Relaxed surfaces of Pd4MnI (I4/mmm)

Miller indices refer to the conventional cell with roughly a = 4.0 Å, c = 28.8 Å. A slab's termination, or an adsorbate's site, needn't be the most stable one. Unless it was free, the lattice is the bulk crystal's, which may come from another functional.

A (001) slab (2 I, 2 Mn and 8 Pd atoms, net moment 9.1 μB), relaxed in RPBE:
12
Lattice="3.9735 0 0 0 3.9735 0 0 0 26.0152" pbc="T T F"
I 0 0 7.038
Pd 1.987 0 9.075
Pd 0 1.987 9.075
Mn 0 0 11.007
Pd 1.987 1.987 11.068
Pd 1.987 0 13.008
Pd 0 1.987 13.008
Pd 1.987 1.987 14.947
Mn 0 0 15.008
Pd 1.987 0 16.941
Pd 0 1.987 16.941
I 0 0 18.978

A (001) slab with H added as an adsorbate (1 H, 8 I, 8 Mn and 32 Pd atoms, net moment 36.1 μB), relaxed in RPBE with the first 28 atoms held:
49
Lattice="7.9469 0 0 0 7.9469 0 0 0 26.0152" pbc="T T F"
I 0 0 5.788
I 3.973 0 5.788
I 0 3.973 5.788
I 3.973 3.973 5.788
Pd 1.987 0 7.825
Pd 5.96 0 7.825
Pd 0 1.987 7.825
Pd 3.973 1.987 7.825
Pd 1.987 3.973 7.825
Pd 5.96 3.973 7.825
Pd 0 5.96 7.825
Pd 3.973 5.96 7.825
Mn 0 0 9.757
Mn 3.973 0 9.757
Pd 1.987 1.987 9.818
Pd 5.96 1.987 9.818
Mn 0 3.973 9.757
Mn 3.973 3.973 9.757
Pd 1.987 5.96 9.818
Pd 5.96 5.96 9.818
Pd 1.987 0 11.758
Pd 5.96 0 11.758
Pd 0 1.987 11.758
Pd 3.973 1.987 11.758
Pd 1.987 3.973 11.758
Pd 5.96 3.973 11.758
Pd 0 5.96 11.758
Pd 3.973 5.96 11.758
Pd 1.987 1.987 13.682
Pd 5.96 1.987 13.701
Pd 1.987 5.96 13.701
Pd 5.96 5.96 13.713
Mn 3.982 3.982 13.764
Mn 7.939 3.982 13.764
Mn 3.982 7.939 13.764
Mn 7.939 7.939 13.764
H 1.987 1.987 15.555
Pd 1.987 0.002 15.72
Pd 5.96 0.012 15.704
Pd 0.002 1.987 15.72
Pd 3.971 1.987 15.72
Pd 1.987 3.971 15.72
Pd 5.96 3.962 15.704
Pd 0.012 5.96 15.704
Pd 3.962 5.96 15.704
I 4 4 17.762
I 7.92 4 17.762
I 4 7.92 17.762
I 7.92 7.92 17.762

A (001) slab with CO added as an adsorbate (1 C, 8 I, 8 Mn, 1 O and 32 Pd atoms, net moment 37.3 μB), relaxed in RPBE with the first 28 atoms held:
50
Lattice="7.9469 0 0 0 7.9469 0 0 0 26.0152" pbc="T T F"
I 0 0 5.788
I 3.973 0 5.788
I 0 3.973 5.788
I 3.973 3.973 5.788
Pd 1.987 0 7.825
Pd 5.96 0 7.825
Pd 0 1.987 7.825
Pd 3.973 1.987 7.825
Pd 1.987 3.973 7.825
Pd 5.96 3.973 7.825
Pd 0 5.96 7.825
Pd 3.973 5.96 7.825
Mn 0 0 9.757
Mn 3.973 0 9.757
Pd 1.987 1.987 9.818
Pd 5.96 1.987 9.818
Mn 0 3.973 9.757
Mn 3.973 3.973 9.757
Pd 1.987 5.96 9.818
Pd 5.96 5.96 9.818
Pd 1.987 0 11.758
Pd 5.96 0 11.758
Pd 0 1.987 11.758
Pd 3.973 1.987 11.758
Pd 1.987 3.973 11.758
Pd 5.96 3.973 11.758
Pd 0 5.96 11.758
Pd 3.973 5.96 11.758
Pd 1.997 1.937 13.731
Pd 5.958 2.026 13.723
Mn 3.965 3.972 13.729
Mn 7.945 3.984 13.708
Pd 5.914 5.906 13.721
Mn 0.005 7.923 13.694
Mn 3.969 7.931 13.742
Pd 2.033 6.03 13.76
Pd 0.052 1.97 15.623
Pd 1.994 4.078 15.581
Pd 7.878 5.931 15.617
Pd 5.996 7.878 15.575
Pd 3.928 1.955 15.694
Pd 5.892 3.948 15.769
Pd 4.015 6.015 16.011
Pd 1.984 7.928 16.038
C 3.389 7.348 17.345
I 6.051 1.755 17.472
I 1.888 2.454 17.666
I 0.512 6.45 18.137
I 5.081 4.851 18.296
O 3.669 7.698 18.434
